Relaxed crystal structures

BC2N (P3m1), relaxed in r2SCAN:
{"group": "P3m1", "cell": {"a": 2.521, "c": 4.236}, "sites": [["C", "1a", 0, 0, 0], ["C", "1b", "1/3", "2/3", 0.1194], ["N", "1b", "1/3", "2/3", 0.4828], ["B", "1a", 0, 0, 0.6123]]}

Be12C3N4 (R3), relaxed in r2SCAN:
{"group": "R3", "cell": {"a": 7.857, "c": 7.26}, "sites": [["N", "3a", 0, 0, 0], ["C", "9b", 0.1306, 0.4126, 0.018], ["N", "9b", 0.8712, 0.5854, 1.0015], ["Be", "9b", 0.2102, 0.034, 0.1117], ["Be", "9b", 0.776, 0.9546, 0.9078], ["Be", "9b", 0.1421, 0.4386, 0.2705], ["Be", "9b", 0.847, 0.5535, 0.7413]]}

Si7C4N4 (P3m1), relaxed in r2SCAN:
{"group": "P3m1", "cell": {"a": 6.034, "c": 4.94}, "sites": [["Si", "3d", 0.4954, 0.5046, 0], ["Si", "3d", 0.1643, 0.8357, 0.5215], ["Si", "1c", "2/3", "1/3", 0.4973], ["N", "1a", 0, 0, 0.4467], ["C", "3d", 0.4985, 0.5015, 0.3799], ["N", "3d", 0.1817, 0.8183, 0.8752], ["C", "1c", "2/3", "1/3", 0.8768]]}

B9C2N9 (P3m1), relaxed in r2SCAN:
{"group": "P3m1", "cell": {"a": 2.547, "c": 20.907}, "sites": [["B", "1a", 0, 0, 0], ["C", "1a", 0, 0, 0.0797], ["C", "1b", "1/3", "2/3", 0.1031], ["N", "1b", "1/3", "2/3", 0.1773], ["B", "1c", "2/3", "1/3", 0.2021], ["N", "1c", "2/3", "1/3", 0.2766], ["B", "1a", 0, 0, 0.3018], ["N", "1a", 0, 0, 0.3762], ["B", "1b", "1/3", "2/3", 0.4015], ["N", "1b", "1/3", "2/3", 0.4757], ["B", "1c", "2/3", "1/3", 0.5013], ["N", "1c", "2/3", "1/3", 0.5761], ["B", "1b", "1/3", "2/3", 0.6016], ["N", "1b", "1/3", "2/3", 0.6758], ["B", "1a", 0, 0, 0.7012], ["N", "1a", 0, 0, 0.7755], ["B", "1c", "2/3", "1/3", 0.8008], ["N", "1c", "2/3", "1/3", 0.8751], ["B", "1b", "1/3", "2/3", 0.9004], ["N", "1b", "1/3", "2/3", 0.9747]]}
